Relaxed structures from a DFT study of interstitial Fe in HfZrO4 (P-1)

They can include metastable forms and reference structures, such as a clean host or a free molecule. Learned potentials proposed many of the starting structures, and made any amorphous part.

A periodic cell (FeHf24O96Zr24, charge +3, atomic moments summing to 2.9 μB), relaxed in r2SCAN:
145
Lattice="4.2063 -10.4216 -5.2528 -4.2767 -10.3946 5.2606 -6.9153 -0.0147 -10.4522" pbc="T T T"
Zr -3.665 -10.689 -14.181
O -2.536 -9.103 -13.02
O -4.335 -11.318 -12.259
O -4.288 -6.092 -12.263
Zr -1.004 -10.323 -11.993
Hf -3.158 -7.622 -11.559
Hf -3.187 -12.836 -11.548
O -4.879 -13.903 -11.251
O -4.852 -8.701 -11.269
O -6.775 -16.927 -10.578
O -6.71 -11.719 -10.559
O -1.603 -11.723 -10.578
O -6.682 -6.498 -10.559
O -6.684 -1.306 -10.559
O -1.982 -9.157 -10.389
O -3.872 -6.977 -9.661
O -3.906 -12.177 -9.643
Hf -5.918 -18.464 -9.499
O -3.93 -17.451 -9.48
Hf -5.627 -13.242 -9.363
Hf -5.608 -8.034 -9.369
Hf -0.491 -7.989 -9.369
Hf -5.597 -2.834 -9.376
Zr -7.907 -15.834 -8.927
Zr -2.649 -15.735 -8.943
Zr -7.827 -10.661 -8.929
Zr -2.72 -10.646 -8.936
Zr -7.809 -5.432 -8.907
Zr -2.707 -5.437 -8.947
O 0.677 -9.536 -8.753
O -4.44 -14.781 -8.65
O -4.441 -9.549 -8.656
O -4.429 -4.344 -8.663
O -6.256 -17.014 -7.956
O -1.129 -11.782 -7.971
O -1.108 -6.573 -7.979
O -6.256 -11.784 -7.939
O -6.238 -6.584 -7.931
O -6.221 -1.359 -7.945
Fe -3.964 -18.227 -7.838
O -1.62 -9.053 -7.752
O -6.763 -14.27 -7.713
O -1.638 -14.277 -7.739
O -6.75 -9.064 -7.705
O -6.729 -3.855 -7.712
O 1.698 -11.282 -7.054
O -3.477 -16.616 -7.043
O -8.566 -11.292 -7.005
O -3.429 -11.292 -7.019
O -3.417 -6.088 -7.027
O -8.535 -6.099 -6.93
Zr -0.05 -10.205 -6.776
Zr -5.239 -15.359 -6.725
Zr -5.151 -10.2 -6.737
Zr -5.138 -4.991 -6.747
Hf -7.41 -12.792 -6.295
Hf -2.261 -12.803 -6.307
Hf -7.368 -7.647 -6.315
Hf -2.251 -7.603 -6.314
O -4 -19.002 -6.196
O 1.114 -8.663 -6.089
O -9.114 -13.876 -5.999
O -3.966 -13.931 -6.028
O -9.14 -8.672 -5.98
O -3.986 -8.66 -6.021
O -3.953 -3.46 -6.04
O -5.832 -16.893 -5.339
O -5.819 -11.701 -5.321
O -0.695 -11.692 -5.35
O -5.877 -6.479 -5.294
O -0.686 -6.484 -5.349
O -6.316 -14.33 -5.102
O -1.174 -14.331 -5.125
O -6.303 -9.138 -5.085
O -1.177 -9.139 -5.124
O -6.255 -3.914 -5.105
O -1.148 -3.917 -5.124
O -2.996 -17.359 -4.444
O -3.022 -12.155 -4.424
O 2.111 -12.185 -4.436
O -8.169 -12.1 -4.394
O 2.141 -6.984 -4.445
O -3.007 -6.936 -4.414
O -2.98 -1.734 -4.432
Hf 0.396 -8.029 -4.153
Hf -4.726 -13.239 -4.128
Hf 0.39 -13.233 -4.141
Hf -4.701 -8.014 -4.125
Hf -4.672 -2.801 -4.136
Zr -1.825 -15.799 -3.678
Zr -6.896 -10.671 -3.698
Zr -1.816 -10.635 -3.716
Zr -1.786 -5.426 -3.711
O 1.551 -9.558 -3.456
O 1.566 -14.761 -3.43
O -3.57 -14.739 -3.418
O -3.572 -9.546 -3.421
O -8.659 -9.415 -3.38
O -3.524 -4.319 -3.425
O -0.26 -16.974 -2.71
O -5.373 -11.761 -2.71
O -0.243 -11.774 -2.73
O -0.206 -6.567 -2.733
O -5.323 -6.534 -2.663
O -0.754 -19.465 -2.514
O -0.743 -14.263 -2.497
O -5.879 -14.246 -2.484
O -0.737 -9.055 -2.498
O -5.88 -9.017 -2.467
O -0.701 -3.848 -2.501
O -2.583 -16.473 -1.795
O -2.533 -11.281 -1.781
O -7.695 -11.25 -1.773
O -2.494 -6.064 -1.775
Zr -4.308 -15.37 -1.494
Zr 0.847 -15.4 -1.525
Zr -4.228 -10.197 -1.496
Zr 0.843 -10.195 -1.521
Zr 0.872 -4.987 -1.516
Zr -4.194 -4.947 -1.503
Hf -1.463 -18.006 -1.134
Hf -6.509 -12.789 -1.06
Hf -1.371 -12.807 -1.074
Hf -1.339 -7.593 -1.079
Hf -1.333 -2.389 -1.09
Hf -6.217 -7.567 -0.924
O -3.098 -13.867 -0.792
O -3.085 -8.637 -0.787
O -3.054 -3.437 -0.796
O -4.94 -11.666 -0.09
O -4.808 -6.423 -0.031
O -0.412 -19.594 0.06
O -0.28 -14.351 0.119
O -0.257 -9.138 0.118
O -0.248 -3.93 0.119
O -5.36 -9.104 0.155
O -2.121 -12.149 0.821
O -2.056 -6.96 0.859
Hf -3.848 -13.209 1.103
Hf -3.757 -8.011 1.163
Zr -6.067 -10.616 1.554
O -2.687 -14.735 1.81
O -2.637 -9.543 1.824
O -4.477 -11.753 2.526
Zr -3.395 -10.217 3.707

A periodic cell (FeHf24O96Zr24, charge +2, atomic moments summing to 2 μB), relaxed in r2SCAN:
145
Lattice="4.2063 -10.4216 -5.2528 -4.2767 -10.3946 5.2606 -6.9153 -0.0147 -10.4522" pbc="T T T"
Zr -3.59 -10.657 -14.179
O -2.497 -9.068 -12.968
O -4.304 -6.099 -12.262
O -4.279 -11.289 -12.226
Zr -0.919 -10.209 -11.992
Hf -3.121 -7.599 -11.557
Hf -3.14 -12.823 -11.535
O -4.873 -13.88 -11.252
O -4.842 -8.668 -11.26
O -6.734 -16.901 -10.561
O -1.582 -11.699 -10.564
O -6.704 -6.5 -10.565
O -6.676 -1.294 -10.568
O -6.724 -11.704 -10.549
O -2.05 -9.149 -10.338
O -3.89 -6.953 -9.659
O -3.931 -17.357 -9.65
O -3.898 -12.151 -9.601
Hf -5.654 -18.438 -9.359
Hf -5.622 -13.235 -9.367
Hf -5.623 -7.997 -9.384
Hf -0.468 -8.037 -9.383
Hf -5.6 -2.832 -9.357
Zr -7.912 -10.636 -8.975
Zr -7.857 -15.839 -8.916
Zr -2.746 -15.839 -8.937
Zr -2.708 -10.612 -8.942
Zr -2.703 -5.454 -8.941
Zr -7.825 -5.436 -8.926
O 0.679 -9.56 -8.669
O -4.481 -9.542 -8.657
O -4.42 -4.342 -8.651
O -4.456 -14.741 -8.645
O -6.301 -11.759 -7.974
O -1.103 -6.575 -7.96
O -6.27 -16.967 -7.94
O -1.175 -11.785 -7.936
O -6.242 -6.56 -7.942
O -6.21 -1.367 -7.943
O -6.842 -9.012 -7.766
O -6.758 -14.253 -7.711
O -1.622 -14.277 -7.732
O -1.626 -9.067 -7.712
O -6.728 -3.855 -7.708
O -3.449 -16.492 -7.016
O -8.56 -11.268 -7.008
O 1.694 -11.306 -7.04
O -8.551 -6.068 -7.004
O -3.431 -6.136 -7.025
O -3.479 -11.259 -6.919
Zr -5.401 -10.203 -6.87
Zr -5.173 -15.393 -6.731
Zr -0.012 -10.198 -6.743
Zr -5.143 -4.99 -6.741
Hf -2.286 -18.012 -6.31
Hf -2.207 -12.874 -6.323
Hf -7.439 -12.818 -6.3
Hf -7.421 -7.575 -6.296
Hf -2.199 -7.574 -6.319
O -3.999 -19.086 -6.022
O -9.131 -13.882 -6.003
O -3.963 -13.867 -6.012
O -3.937 -8.778 -6.011
O -9.122 -8.661 -6.016
O 1.167 -8.672 -6.049
O -3.95 -3.473 -6.03
O -5.852 -11.698 -5.355
O -5.839 -16.894 -5.318
O -0.715 -16.897 -5.349
O -0.667 -11.712 -5.304
O -5.803 -6.503 -5.322
O -0.675 -6.488 -5.348
Fe -3.489 -10.414 -5.223
O -6.307 -14.343 -5.095
O -1.18 -14.328 -5.122
O -6.315 -9.119 -5.139
O -1.132 -9.133 -5.089
O -6.268 -3.934 -5.095
O -1.143 -3.937 -5.125
O -3.033 -17.358 -4.413
O -8.15 -12.158 -4.394
O 2.139 -12.17 -4.427
O -3.046 -12.051 -4.434
O -3.02 -6.964 -4.432
O 2.149 -6.949 -4.441
O -2.983 -1.745 -4.422
Hf -4.783 -13.257 -4.125
Hf 0.439 -13.255 -4.148
Hf -4.775 -7.957 -4.121
Hf 0.456 -8.012 -4.143
Hf -4.696 -2.819 -4.133
Zr -1.839 -15.841 -3.702
Zr -6.971 -10.632 -3.701
Zr -1.809 -5.438 -3.712
Zr -1.582 -10.628 -3.572
O -3.503 -9.571 -3.525
O 1.569 -14.763 -3.44
O -3.551 -14.693 -3.418
O 1.577 -9.563 -3.436
O -8.677 -9.525 -3.404
O -3.533 -4.338 -3.427
O -0.254 -16.976 -2.735
O -5.357 -11.763 -2.732
O -0.14 -11.819 -2.677
O -5.36 -6.554 -2.712
O -0.224 -6.578 -2.732
O -0.772 -19.464 -2.501
O -5.879 -14.256 -2.483
O -0.741 -14.271 -2.501
O -0.681 -9.071 -2.469
O -5.807 -9.045 -2.507
O -0.712 -3.864 -2.504
O -2.563 -16.489 -1.792
O -7.661 -11.271 -1.775
O -2.502 -11.289 -1.787
O -2.527 -6.09 -1.798
Zr -4.279 -15.376 -1.503
Zr 0.842 -15.395 -1.517
Zr -4.275 -10.218 -1.502
Zr 0.93 -10.194 -1.469
Zr -4.236 -4.992 -1.507
Zr 0.874 -4.992 -1.528
Hf -1.382 -17.999 -1.087
Hf -6.514 -12.794 -1.061
Hf -1.36 -12.834 -1.059
Hf -1.361 -7.595 -1.077
Hf -1.328 -2.393 -1.084
O -3.092 -13.878 -0.784
O -3.084 -8.68 -0.843
O -3.051 -3.474 -0.794
O -4.932 -11.681 -0.106
O -0.307 -19.537 0.124
O -0.278 -14.331 0.122
O -5.4 -9.132 0.121
O -0.258 -9.127 0.105
O -0.249 -3.929 0.117
O -2.14 -12.162 0.816
O -2.109 -6.951 0.809
Hf -3.861 -13.231 1.114
Hf -3.842 -8.007 1.091
Zr -6.064 -10.622 1.548
O -2.678 -14.732 1.819
O -2.703 -9.541 1.783
O -4.486 -11.763 2.524
Zr -3.392 -10.174 3.735

A periodic cell (FeHf12O48Zr12, atomic moments summing to 2.1 μB), relaxed in r2SCAN:
73
Lattice="-6.0065 5.1987 -5.2178 -6.0416 -5.2094 -5.2139 -3.3502 0.0228 10.493" pbc="T T T"
O -8.527 -0.906 -6.996
Zr -10.253 0.201 -6.729
Hf -7.361 -2.422 -6.289
Hf -7.35 2.801 -6.318
O -9.047 1.713 -6.023
O -10.92 -1.315 -5.311
O -6.272 -3.953 -5.106
O -11.351 1.243 -5.108
O -6.213 1.264 -5.127
O -8.096 -1.765 -4.387
O -8.079 3.444 -4.416
Hf -9.847 -2.806 -4.104
Hf -9.801 2.353 -4.123
Zr -6.902 -0.241 -3.695
Zr -11.982 -0.27 -3.644
O -8.616 0.866 -3.411
O -5.314 -1.379 -2.731
O -5.314 3.832 -2.739
O -10.309 -1.331 -2.621
O -5.839 -3.87 -2.494
O -10.943 1.333 -2.482
O -5.818 1.354 -2.498
O -12.766 -0.965 -1.779
O -2.535 -0.888 -1.798
O -7.61 4.34 -1.788
O -7.572 -0.851 -1.737
Zr -14.493 0.196 -1.487
Zr -9.331 0.222 -1.47
Zr -4.245 0.214 -1.506
Hf -6.458 -2.422 -1.072
Hf -6.46 2.81 -1.104
Hf -11.462 -2.369 -0.922
O -8.196 -3.466 -0.79
O -3.054 1.725 -0.79
O -8.196 1.791 -0.814
O -4.878 -1.291 -0.111
O -9.935 -1.252 0.006
O -10.557 1.253 0.121
O -5.407 1.283 0.144
O -7.295 3.525 0.771
O -7.153 -1.857 0.854
O -12.337 -1.725 0.869
Hf -9.024 2.414 1.081
Hf -8.89 -2.848 1.159
Zr -6.009 -0.3 1.52
Zr -0.901 -0.224 1.506
Zr -11.126 -0.213 1.595
O -7.857 0.702 1.681
O -7.751 -4.377 1.84
O -2.649 0.855 1.8
O -12.879 0.876 1.855
Fe -6.764 2.307 2.251
O -4.414 -1.393 2.517
O -9.633 3.865 2.521
O -9.561 -1.385 2.579
O -10.072 -3.861 2.784
O -10.084 1.347 2.77
O -4.962 1.36 2.751
O -6.743 -0.879 3.446
Zr -8.482 0.201 3.732
Zr -3.331 0.208 3.716
Hf -5.586 -2.409 4.144
O -7.309 -3.48 4.444
O -7.206 1.73 4.388
O -4.048 -1.269 5.114
O -9.107 3.92 5.135
O -9.133 -1.274 5.159
O -4.433 1.28 5.39
O -6.335 -1.747 6.055
Hf -8.029 2.412 6.334
Hf -8.044 -2.824 6.354
Zr -5.165 -0.214 6.77
O -6.876 0.9 7.052

A periodic cell (FeHf12O48Zr12, charge -2), relaxed in r2SCAN:
73
Lattice="-6.0065 5.1987 -5.2178 -6.0416 -5.2094 -5.2139 -3.3502 0.0228 10.493" pbc="T T T"
O -8.493 -0.852 -6.999
Zr -10.244 0.236 -6.73
Hf -7.343 -2.386 -6.292
Hf -7.421 2.847 -6.343
O -9.045 1.681 -5.894
O -10.912 -1.237 -5.307
O -6.311 -3.917 -5.096
O -11.398 1.306 -5.074
O -6.257 1.284 -5.12
O -8.103 -1.72 -4.375
O -8.106 3.476 -4.359
Hf -9.825 -2.786 -4.111
Hf -9.821 2.402 -4.088
Zr -12.046 -0.195 -3.655
Zr -6.911 -0.193 -3.691
O -8.638 0.899 -3.365
O -10.445 -1.336 -2.698
O -5.36 -1.303 -2.689
O -5.309 3.845 -2.694
O -5.842 -3.828 -2.458
O -10.95 1.396 -2.478
O -5.849 1.388 -2.478
O -7.615 4.359 -1.773
O -7.638 -0.858 -1.75
O -12.694 -0.818 -1.692
O -2.408 -0.635 -1.584
Zr -9.357 0.238 -1.48
Zr -4.226 0.27 -1.497
Zr -14.484 0.244 -1.409
Hf -6.456 -2.364 -1.056
Hf -6.461 2.853 -1.05
O -8.169 -3.452 -0.77
O -8.16 1.768 -0.769
O -3.086 1.857 -0.807
O -10.009 -1.307 -0.081
O -4.889 -1.254 -0.089
O -10.477 1.242 0.092
O -5.367 1.313 0.139
O -7.22 -1.713 0.835
O -7.194 3.523 0.837
O -12.332 -1.819 0.872
Hf -8.938 -2.826 1.133
Hf -8.988 2.469 1.124
Zr -11.139 -0.284 1.539
Zr -6.053 -0.187 1.542
Zr -0.881 -0.218 1.518
O -12.979 0.727 1.747
Fe -11.613 2.226 1.745
O -7.776 0.92 1.834
O -2.625 0.908 1.797
O -7.738 -4.283 1.86
O -4.453 -1.305 2.517
O -9.524 -1.354 2.553
O -9.322 3.945 2.628
O -10.13 1.37 2.737
O -10.052 -3.802 2.788
O -4.935 1.388 2.753
O -6.762 -0.831 3.438
Zr -8.497 0.258 3.726
Zr -3.346 0.256 3.73
Hf -5.575 -2.338 4.175
Hf -5.558 2.812 4.189
O -7.302 -3.389 4.454
O -7.284 1.757 4.453
O -3.958 -1.251 5.087
O -9.16 -1.234 5.161
O -9.106 3.956 5.211
O -4.439 1.264 5.376
O -6.445 -1.56 5.974
Hf -8.052 -2.755 6.384
Hf -8.039 2.39 6.363
Zr -5.07 -0.303 6.898
O -6.883 0.877 7.093

A periodic cell (FeHf12O48Zr12, charge +1, atomic moments summing to 2.9 μB), relaxed in r2SCAN:
73
Lattice="-6.0065 5.1987 -5.2178 -6.0416 -5.2094 -5.2139 -3.3502 0.0228 10.493" pbc="T T T"
O -8.508 -0.877 -7.014
Zr -10.24 0.205 -6.745
Hf -7.352 2.794 -6.358
Hf -7.366 -2.424 -6.34
O -9.103 1.765 -6.061
O -10.851 -1.259 -5.262
O -6.255 -3.934 -5.146
O -11.451 1.244 -5.135
O -6.312 1.272 -5.094
O -8.159 3.512 -4.458
O -8.072 -1.834 -4.416
Hf -9.948 2.378 -4.197
Hf -9.801 -2.845 -4.097
Zr -6.903 -0.321 -3.741
Zr -12.039 -0.224 -3.653
O -8.724 0.752 -3.537
Fe -7.647 2.372 -2.969
O -10.462 -1.389 -2.683
O -5.326 -1.402 -2.741
O -5.285 3.829 -2.7
O -5.847 -3.878 -2.521
O -10.965 1.336 -2.496
O -5.879 1.33 -2.492
O -12.771 -0.888 -1.753
O -7.656 -0.903 -1.816
O -2.51 -0.881 -1.815
O -7.638 4.219 -1.844
Zr -14.498 0.214 -1.493
Zr -9.385 0.174 -1.504
Zr -4.234 0.196 -1.532
Hf -6.503 -2.415 -1.104
O -8.124 1.719 -0.855
Hf -6.333 2.816 -0.918
O -8.207 -3.505 -0.804
O -3.061 1.734 -0.831
O -10.037 -1.296 -0.094
O -4.939 -1.293 -0.136
O -10.478 1.265 0.111
O -5.333 1.264 0.144
O -12.352 -1.762 0.848
O -7.235 -1.761 0.801
O -7.203 3.465 0.844
Hf -8.949 -2.836 1.102
Hf -8.944 2.388 1.085
Zr -11.157 -0.233 1.536
Zr -6.062 -0.232 1.524
Zr -0.845 -0.166 1.496
O -7.775 -4.337 1.819
O -12.89 0.863 1.819
O -7.776 0.876 1.794
O -2.603 0.852 1.799
O -9.576 -1.367 2.51
O -4.493 -1.367 2.478
O -9.57 3.837 2.506
O -10.093 -3.861 2.747
O -4.925 1.332 2.742
O -10.074 1.359 2.741
O -6.77 -0.875 3.441
Zr -8.493 0.221 3.722
Zr -3.352 0.194 3.699
Hf -5.587 -2.389 4.138
Hf -5.567 2.794 4.157
O -7.292 -3.469 4.43
O -7.314 1.742 4.44
O -9.132 -1.273 5.127
O -4.001 -1.293 5.102
O -9.144 3.93 5.149
O -4.486 1.267 5.348
O -6.315 -1.745 6.044
Hf -8.027 -2.816 6.324
Hf -8.033 2.398 6.334
Zr -5.142 -0.211 6.744
O -6.903 0.86 7.046

A periodic cell (FeHf12O48Zr12, charge +2, atomic moments summing to 2 μB), relaxed in r2SCAN:
73
Lattice="-6.0065 5.1987 -5.2178 -6.0416 -5.2094 -5.2139 -3.3502 0.0228 10.493" pbc="T T T"
O -8.531 -0.89 -6.993
Zr -10.259 0.214 -6.722
Hf -7.38 -2.41 -6.282
Hf -7.345 2.805 -6.313
O -9.056 1.739 -6.023
O -10.958 -1.278 -5.279
O -6.285 -3.942 -5.092
O -11.37 1.29 -5.094
O -6.206 1.269 -5.128
O -8.108 -1.75 -4.384
O -8.062 3.454 -4.406
Hf -9.82 -2.814 -4.095
Hf -9.784 2.4 -4.126
Zr -11.976 -0.156 -3.676
Zr -6.906 -0.223 -3.687
O -8.636 0.878 -3.416
O -5.32 -1.359 -2.715
O -5.3 3.833 -2.712
O -10.423 -1.341 -2.648
O -5.839 -3.849 -2.476
O -10.965 1.353 -2.492
O -5.825 1.367 -2.482
O -12.787 -0.972 -1.763
O -2.5 -0.862 -1.794
O -7.61 -0.849 -1.761
O -7.588 4.334 -1.722
Zr -14.55 0.245 -1.456
Zr -9.344 0.229 -1.513
Zr -4.238 0.222 -1.512
Hf -6.456 -2.378 -1.074
Hf -6.437 2.786 -1.063
Hf -11.382 -2.394 -0.919
O -8.186 -3.433 -0.762
O -3.061 1.745 -0.787
O -8.203 1.773 -0.774
O -4.874 -1.267 -0.098
O -9.933 -1.237 -0.008
O -10.581 1.251 0.095
O -5.374 1.286 0.147
O -12.315 -1.756 0.857
O -7.183 -1.719 0.856
O -7.249 3.443 0.935
Hf -9.134 2.407 1.006
Hf -8.873 -2.807 1.173
Zr -5.965 -0.234 1.54
Zr -0.88 -0.22 1.536
Zr -11.17 -0.216 1.599
O -12.903 0.866 1.849
O -2.62 0.861 1.817
O -7.729 0.981 1.844
O -7.731 -4.336 1.852
O -4.438 -1.352 2.515
O -9.57 3.857 2.52
O -9.551 -1.341 2.578
Fe -7.231 2.608 2.647
O -10.09 1.354 2.735
O -10.069 -3.834 2.789
O -4.908 1.366 2.779
O -6.778 -0.852 3.45
Zr -3.3 0.222 3.734
Zr -8.537 0.169 3.761
Hf -5.635 -2.379 4.131
O -7.325 -3.471 4.448
O -7.223 1.778 4.363
O -4.054 -1.269 5.111
O -9.145 -1.278 5.178
O -9.1 3.937 5.151
O -4.414 1.293 5.406
O -6.326 -1.75 6.063
Hf -8.054 -2.809 6.377
Hf -8.038 2.438 6.362
Zr -5.169 -0.199 6.783
O -6.886 0.892 7.023

A periodic cell (FeHf12O48Zr12, charge +4, net moment 4 μB), relaxed in HSE06:
73
Lattice="-6.0065 5.1987 -5.2178 -6.0416 -5.2094 -5.2139 -3.3502 0.0228 10.493" pbc="T T T"
O -8.588 -0.85 -7.062
Zr -10.353 0.082 -6.693
Hf -7.462 -2.385 -6.355
O -9.056 1.792 -6.218
Hf -6.996 2.867 -6.057
O -10.938 -1.308 -5.288
O -6.387 -3.971 -5.173
O -11.309 1.258 -5.111
O -6.192 1.271 -5.071
O -8.114 -1.759 -4.429
O -8.064 3.476 -4.441
Hf -5.004 -2.805 -4.284
Hf -9.842 -2.834 -4.096
Hf -9.844 2.441 -4.099
Zr -12.038 -0.218 -3.665
Zr -6.975 -0.219 -3.678
O -8.644 0.9 -3.465
O -5.331 -1.398 -2.732
O -10.461 -1.346 -2.7
O -5.311 3.836 -2.658
O -5.848 -3.893 -2.525
O -5.777 1.314 -2.467
O -10.931 1.368 -2.479
O -2.513 -1.145 -1.879
O -7.636 -0.864 -1.8
O -7.654 4.303 -1.775
O -12.733 -0.821 -1.743
Zr -9.364 0.213 -1.509
Zr -4.297 0.205 -1.49
Zr -14.437 0.262 -1.504
Hf -6.476 -2.395 -1.068
Hf -6.481 2.78 -1.044
O -8.172 -3.478 -0.766
O -8.204 1.733 -0.763
O -3.077 1.673 -0.821
O -10.001 -1.263 -0.089
O -4.878 -1.275 -0.103
O -5.39 1.248 0.147
O -10.513 1.263 0.134
O -7.182 -1.708 0.837
O -7.2 3.479 0.846
O -12.29 -1.723 0.889
Hf -8.893 -2.778 1.103
Hf -8.911 2.436 1.106
Zr -11.077 -0.261 1.514
Zr -6.039 -0.19 1.564
Zr -0.921 -0.205 1.602
O -2.627 0.87 1.843
O -7.725 -4.284 1.851
O -7.835 0.87 1.891
O -12.88 1.021 1.871
O -9.59 -1.286 2.535
O -4.474 -1.343 2.524
Fe -12.167 2.463 2.62
O -9.484 3.938 2.616
O -10.072 -3.823 2.733
O -10.284 1.547 2.723
O -4.938 1.353 2.754
O -6.731 -0.839 3.569
Zr -3.347 0.236 3.731
Zr -8.399 0.211 3.766
Hf -5.55 2.835 4.147
Hf -5.549 -2.438 4.156
O -7.338 -3.393 4.494
O -7.305 1.795 4.481
O -9.203 -1.249 5.131
O -4.072 -1.255 5.183
O -8.962 4.027 5.289
O -4.445 1.303 5.351
O -6.298 -1.861 6.277
Hf -7.915 2.38 6.444
Zr -5.009 -0.09 6.779
O -6.793 0.814 7.103

A periodic cell (FeHf12O48Zr12, charge +3, net moment 3 μB), relaxed in HSE06:
73
Lattice="-6.0065 5.1987 -5.2178 -6.0416 -5.2094 -5.2139 -3.3502 0.0228 10.493" pbc="T T T"
O -8.578 -0.848 -7.038
Zr -10.344 0.108 -6.713
Hf -7.44 -2.386 -6.351
O -9.057 1.812 -6.191
O -10.935 -1.299 -5.296
O -6.378 -3.985 -5.173
O -11.318 1.258 -5.112
O -6.196 1.266 -5.067
O -8.097 -1.764 -4.416
O -8.05 3.438 -4.425
Hf -4.974 -2.832 -4.279
Hf -9.834 -2.829 -4.093
Hf -9.828 2.43 -4.102
Zr -12.04 -0.222 -3.668
Zr -6.956 -0.218 -3.681
O -8.65 0.876 -3.461
O -5.316 -1.389 -2.724
O -10.463 -1.344 -2.697
O -5.309 3.851 -2.677
O -5.856 -3.886 -2.528
O -5.792 1.331 -2.469
O -10.936 1.363 -2.464
O -2.525 -1.015 -1.819
O -7.632 -0.861 -1.798
O -12.754 -0.845 -1.76
O -7.645 4.309 -1.779
Zr -14.456 0.24 -1.505
Zr -9.363 0.215 -1.501
Zr -4.29 0.237 -1.483
Hf -6.476 -2.393 -1.068
Hf -6.481 2.79 -1.043
O -8.179 -3.474 -0.776
O -8.201 1.731 -0.765
O -3.075 1.707 -0.815
O -10.006 -1.251 -0.084
O -4.876 -1.272 -0.101
O -5.377 1.259 0.149
O -10.507 1.281 0.165
O -7.181 -1.722 0.831
O -7.204 3.483 0.841
O -12.307 -1.699 0.88
Hf -8.902 -2.781 1.108
Hf -8.906 2.402 1.132
Zr -11.092 -0.228 1.548
Zr -6.02 -0.206 1.566
Zr -0.926 -0.231 1.569
O -7.738 -4.3 1.844
O -2.628 0.855 1.825
O -7.751 0.87 1.863
O -12.858 1.022 1.883
O -4.447 -1.354 2.528
O -9.591 -1.322 2.534
O -9.527 3.895 2.593
O -10.074 -3.842 2.742
Fe -12.369 2.614 2.67
O -10.068 1.398 2.788
O -4.919 1.353 2.762
O -6.733 -0.866 3.526
Zr -8.427 0.227 3.746
Zr -3.343 0.231 3.732
Hf -5.555 -2.421 4.167
Hf -5.548 2.838 4.157
Hf -10.408 2.842 4.344
O -7.333 -3.428 4.489
O -7.286 1.773 4.48
O -9.187 -1.257 5.132
O -4.065 -1.249 5.177
O -9.004 3.994 5.238
O -4.448 1.308 5.36
O -6.325 -1.803 6.255
Hf -7.942 2.394 6.415
Zr -5.038 -0.099 6.778
O -6.804 0.856 7.103

A periodic cell (FeHf12O48Zr12, charge +2, net moment 2 μB), relaxed in HSE06:
73
Lattice="-6.0065 5.1987 -5.2178 -6.0416 -5.2094 -5.2139 -3.3502 0.0228 10.493" pbc="T T T"
O -8.576 -0.869 -7.04
Zr -10.317 0.154 -6.716
Hf -7.421 -2.395 -6.349
Hf -7.116 2.802 -6.165
O -9.01 1.76 -6.113
O -10.928 -1.284 -5.3
O -6.361 -3.977 -5.163
O -11.334 1.264 -5.106
O -6.195 1.265 -5.061
O -8.104 -1.754 -4.417
O -8.05 3.45 -4.399
Hf -9.836 -2.827 -4.094
Hf -9.817 2.418 -4.111
Zr -12.039 -0.218 -3.665
Zr -6.95 -0.219 -3.684
O -8.649 0.876 -3.433
O -5.35 -1.358 -2.737
O -10.465 -1.343 -2.696
O -5.302 3.862 -2.68
O -5.852 -3.872 -2.522
O -5.795 1.342 -2.465
O -10.944 1.361 -2.46
O -2.528 -0.986 -1.811
O -12.759 -0.851 -1.759
O -7.646 -0.861 -1.789
O -7.637 4.322 -1.771
Zr -14.477 0.229 -1.499
Zr -9.369 0.224 -1.493
Zr -4.277 0.236 -1.495
Hf -6.473 -2.39 -1.077
Hf -6.47 2.804 -1.05
O -8.185 -3.469 -0.777
O -8.195 1.736 -0.761
O -3.069 1.71 -0.804
O -10.011 -1.253 -0.081
O -4.879 -1.273 -0.109
O -5.372 1.262 0.146
O -10.504 1.282 0.172
O -7.187 -1.728 0.826
O -7.196 3.477 0.844
O -12.313 -1.704 0.87
Hf -8.912 -2.795 1.115
Hf -8.909 2.4 1.141
Zr -11.105 -0.228 1.559
Zr -6.015 -0.214 1.559
Zr -0.905 -0.22 1.565
O -7.747 -4.314 1.835
O -2.621 0.863 1.826
O -7.739 0.87 1.853
O -12.855 0.991 1.872
O -4.44 -1.352 2.524
O -9.586 -1.333 2.53
O -9.529 3.881 2.588
O -10.081 -3.854 2.745
Fe -12.365 2.612 2.667
O -10.037 1.366 2.801
O -4.918 1.352 2.76
O -6.733 -0.864 3.5
Zr -8.434 0.228 3.749
Zr -3.343 0.228 3.729
Hf -5.567 -2.408 4.176
Hf -5.548 2.835 4.159
O -7.335 -3.438 4.462
O -7.282 1.766 4.479
O -9.188 -1.256 5.126
O -4.048 -1.255 5.172
O -9.022 3.987 5.229
O -4.454 1.293 5.364
Hf -8.267 -2.793 6.232
O -6.371 -1.753 6.176
Hf -7.961 2.403 6.414
Zr -5.064 -0.146 6.782
O -6.807 0.875 7.103
